Relaxed structures: P-3m1 Ge2Sb2Te5(0001) on P21/m HfS3(001)

5 cells of Ge2Sb2Te5(0001) on 4 of HfS3(001), with [1-100] along [010]; the film is strained by −2.3% and −3.9% in the plane and +3.2% along its normal. The learned potential PET-MAD placed the film on the substrate, for up to three pairs of terminations. DFT then relaxed up to 6 Å on each side of the interface, with the rest of the substrate held and the rest of the film rigid, and the same atoms of each slab alone.

The interface (20 Ge, 24 Hf, 72 S, 20 Sb and 50 Te atoms), relaxed in r2SCAN+rVV10:
186
Lattice="-7.1818 0 0 -3.5909 -10.1914 0 0 0 76.8" pbc="T T F"
S -9.88 -8.275 8.681
S -6.289 -8.275 8.681
S -6.282 -5.255 8.671
S -2.692 -5.255 8.671
S -6.289 -3.179 8.681
S -2.698 -3.179 8.681
S -6.282 -0.159 8.671
S -2.692 -0.159 8.671
Hf -8.081 -9.314 10.23
Hf -4.49 -9.314 10.23
Hf -8.081 -4.219 10.23
Hf -4.49 -4.219 10.23
S -8.081 -6.766 11.131
S -4.49 -6.766 11.131
S -4.49 -1.671 11.131
S -0.899 -1.671 11.131
S -9.876 -9.317 12.078
S -6.285 -9.317 12.078
S -6.285 -4.221 12.078
S -2.694 -4.221 12.078
Hf -6.284 -6.768 12.976
Hf -2.693 -6.768 12.976
Hf -6.284 -1.672 12.976
Hf -2.693 -1.672 12.976
S -8.079 -7.812 14.521
S -4.489 -7.812 14.521
S -8.079 -5.739 14.536
S -4.489 -5.739 14.536
S -8.079 -2.716 14.521
S -4.489 -2.716 14.521
S -4.489 -0.643 14.536
S -0.898 -0.643 14.536
S -9.875 -9.167 17.579
S -6.284 -9.167 17.579
S -6.284 -7.094 17.594
S -2.693 -7.094 17.594
S -6.284 -4.071 17.579
S -2.693 -4.071 17.579
S -6.284 -1.998 17.594
S -2.693 -1.998 17.594
Hf -8.079 -8.138 19.139
Hf -4.489 -8.138 19.139
Hf -8.079 -3.042 19.139
Hf -4.489 -3.042 19.139
S -8.079 -5.589 20.041
S -4.489 -5.589 20.041
S -4.489 -0.493 20.041
S -0.898 -0.493 20.041
S -9.875 -8.138 20.993
S -6.284 -8.138 20.993
S -6.284 -3.043 20.993
S -2.693 -3.043 20.993
Hf -6.284 -5.589 21.894
Hf -2.693 -5.589 21.894
Hf -6.284 -0.494 21.894
Hf -2.693 -0.494 21.894
S -8.08 -6.633 23.439
S -4.489 -6.633 23.439
S -4.489 -1.538 23.439
S -0.898 -1.538 23.439
S -8.079 -9.656 23.455
S -4.489 -9.656 23.455
S -8.079 -4.561 23.455
S -4.489 -4.561 23.455
S -9.875 -7.988 26.497
S -6.284 -7.988 26.497
S -6.284 -5.915 26.513
S -2.693 -5.915 26.513
S -6.284 -2.892 26.497
S -2.693 -2.892 26.497
S -6.284 -0.819 26.513
S -2.693 -0.819 26.513
Hf -8.079 -6.959 28.058
Hf -4.489 -6.959 28.058
Hf -4.489 -1.863 28.058
Hf -0.898 -1.863 28.058
S -8.081 -9.506 28.959
S -4.486 -9.506 28.959
S -8.078 -4.41 28.958
S -4.488 -4.411 28.958
S -6.284 -6.961 29.915
S -2.693 -6.959 29.916
S -6.284 -1.864 29.916
S -2.693 -1.863 29.915
Hf -9.874 -9.506 30.815
Hf -6.283 -9.508 30.808
Hf -6.283 -4.416 30.811
Hf -2.692 -4.405 30.81
S -8.073 -8.467 32.373
S -4.496 -8.467 32.372
S -8.088 -5.452 32.369
S -4.475 -5.452 32.37
S -8.07 -3.372 32.372
S -4.498 -3.371 32.371
S -4.484 -0.356 32.371
S -0.899 -0.356 32.372
Te -6.287 -9.627 35.632
Te -2.687 -7.581 35.613
Te -6.275 -5.554 35.63
Te -2.688 -3.515 35.634
Te -6.281 -1.482 35.609
Sb -3.903 -9.631 37.363
Sb -7.502 -7.593 37.377
Sb -3.905 -5.558 37.38
Sb -7.495 -3.515 37.376
Sb -3.913 -1.478 37.375
Te -8.708 -9.628 39.457
Te -5.117 -7.594 39.459
Te -8.706 -5.55 39.464
Te -5.116 -3.515 39.463
Te -1.527 -1.472 39.457
Ge -6.334 -9.634 41.162
Ge -2.744 -7.596 41.162
Ge -6.334 -5.558 41.162
Ge -2.744 -3.52 41.162
Ge -6.334 -1.481 41.162
Te -3.939 -9.631 42.931
Te -7.53 -7.592 42.931
Te -3.939 -5.554 42.931
Te -7.53 -3.516 42.931
Te -3.939 -1.478 42.931
Ge -8.731 -9.635 44.704
Ge -5.14 -7.597 44.704
Ge -8.731 -5.558 44.704
Ge -5.14 -3.52 44.704
Ge -1.549 -1.482 44.704
Te -6.341 -9.632 46.413
Te -2.75 -7.593 46.413
Te -6.341 -5.555 46.413
Te -2.75 -3.517 46.413
Te -6.341 -1.478 46.413
Sb -3.949 -9.635 48.505
Sb -7.54 -7.597 48.505
Sb -3.949 -5.559 48.505
Sb -7.54 -3.52 48.505
Sb -3.949 -1.482 48.505
Te -8.748 -9.632 50.265
Te -5.158 -7.594 50.265
Te -8.748 -5.556 50.265
Te -5.157 -3.517 50.265
Te -1.567 -1.479 50.265
Te -6.31 -9.631 53.483
Te -2.719 -7.593 53.483
Te -6.31 -5.555 53.483
Te -2.719 -3.516 53.483
Te -6.31 -1.478 53.483
Sb -3.929 -9.631 55.244
Sb -7.52 -7.593 55.244
Sb -3.929 -5.554 55.244
Sb -7.52 -3.516 55.244
Sb -3.929 -1.478 55.244
Te -8.722 -9.632 57.339
Te -5.131 -7.593 57.339
Te -8.722 -5.555 57.339
Te -5.131 -3.517 57.339
Te -1.54 -1.478 57.339
Ge -6.334 -9.634 59.047
Ge -2.744 -7.596 59.047
Ge -6.334 -5.558 59.047
Ge -2.744 -3.52 59.047
Ge -6.334 -1.481 59.047
Te -3.939 -9.631 60.817
Te -7.53 -7.592 60.817
Te -3.939 -5.554 60.817
Te -7.53 -3.516 60.817
Te -3.939 -1.478 60.817
Ge -8.731 -9.635 62.589
Ge -5.14 -7.597 62.589
Ge -8.731 -5.558 62.589
Ge -5.14 -3.52 62.589
Ge -1.549 -1.482 62.589
Te -6.353 -9.63 64.293
Te -2.763 -7.591 64.293
Te -6.353 -5.553 64.293
Te -2.763 -3.515 64.293
Te -6.353 -1.476 64.293
Sb -3.966 -9.632 66.376
Sb -7.557 -7.593 66.376
Sb -3.966 -5.555 66.376
Sb -7.557 -3.517 66.376
Sb -3.966 -1.479 66.376
Te -8.771 -9.628 68.14
Te -5.18 -7.59 68.14
Te -8.771 -5.552 68.14
Te -5.18 -3.514 68.14
Te -1.589 -1.475 68.14

The strained slab of P-3m1 Ge2Sb2Te5(0001) alone (20 Ge, 20 Sb and 50 Te atoms), relaxed in r2SCAN+rVV10:
90
Lattice="-7.1818 0 0 -3.5909 -10.1914 0 0 0 46.08" pbc="T T F"
Te -6.279 -9.628 6.787
Te -2.688 -7.59 6.787
Te -6.279 -5.552 6.787
Te -2.688 -3.513 6.787
Te -6.279 -1.475 6.787
Sb -3.9 -9.633 8.541
Sb -7.491 -7.594 8.541
Sb -3.9 -5.556 8.541
Sb -7.491 -3.518 8.541
Sb -3.9 -1.479 8.541
Te -8.708 -9.628 10.619
Te -5.117 -7.59 10.619
Te -8.708 -5.552 10.619
Te -5.117 -3.514 10.619
Te -1.526 -1.475 10.619
Ge -6.332 -9.634 12.327
Ge -2.741 -7.596 12.327
Ge -6.332 -5.558 12.327
Ge -2.741 -3.52 12.327
Ge -6.332 -1.481 12.327
Te -3.936 -9.631 14.096
Te -7.527 -7.592 14.096
Te -3.936 -5.554 14.096
Te -7.527 -3.516 14.096
Te -3.936 -1.478 14.096
Ge -8.728 -9.635 15.869
Ge -5.137 -7.597 15.869
Ge -8.728 -5.558 15.869
Ge -5.137 -3.52 15.869
Ge -1.547 -1.482 15.869
Te -6.338 -9.632 17.578
Te -2.747 -7.593 17.578
Te -6.338 -5.555 17.578
Te -2.747 -3.517 17.578
Te -6.338 -1.478 17.578
Sb -3.946 -9.635 19.67
Sb -7.537 -7.597 19.67
Sb -3.947 -5.559 19.67
Sb -7.537 -3.52 19.67
Sb -3.946 -1.482 19.67
Te -8.746 -9.632 21.43
Te -5.155 -7.594 21.43
Te -8.746 -5.556 21.43
Te -5.155 -3.517 21.43
Te -1.564 -1.479 21.43
Te -6.307 -9.631 24.648
Te -2.716 -7.593 24.648
Te -6.307 -5.555 24.648
Te -2.716 -3.516 24.648
Te -6.307 -1.478 24.648
Sb -3.926 -9.631 26.409
Sb -7.517 -7.593 26.409
Sb -3.926 -5.554 26.409
Sb -7.517 -3.516 26.409
Sb -3.926 -1.478 26.409
Te -8.719 -9.632 28.504
Te -5.128 -7.593 28.504
Te -8.719 -5.555 28.504
Te -5.128 -3.517 28.504
Te -1.537 -1.478 28.504
Ge -6.332 -9.634 30.213
Ge -2.741 -7.596 30.213
Ge -6.332 -5.558 30.213
Ge -2.741 -3.52 30.213
Ge -6.332 -1.481 30.213
Te -3.936 -9.631 31.982
Te -7.527 -7.592 31.982
Te -3.936 -5.554 31.982
Te -7.527 -3.516 31.982
Te -3.936 -1.478 31.982
Ge -8.728 -9.635 33.754
Ge -5.137 -7.597 33.754
Ge -8.728 -5.558 33.754
Ge -5.137 -3.52 33.754
Ge -1.547 -1.482 33.754
Te -6.351 -9.63 35.458
Te -2.76 -7.591 35.458
Te -6.351 -5.553 35.458
Te -2.76 -3.515 35.458
Te -6.351 -1.476 35.458
Sb -3.963 -9.632 37.541
Sb -7.554 -7.593 37.541
Sb -3.963 -5.555 37.541
Sb -7.554 -3.517 37.541
Sb -3.963 -1.479 37.541
Te -8.768 -9.628 39.305
Te -5.178 -7.59 39.305
Te -8.768 -5.552 39.305
Te -5.178 -3.514 39.305
Te -1.587 -1.475 39.305
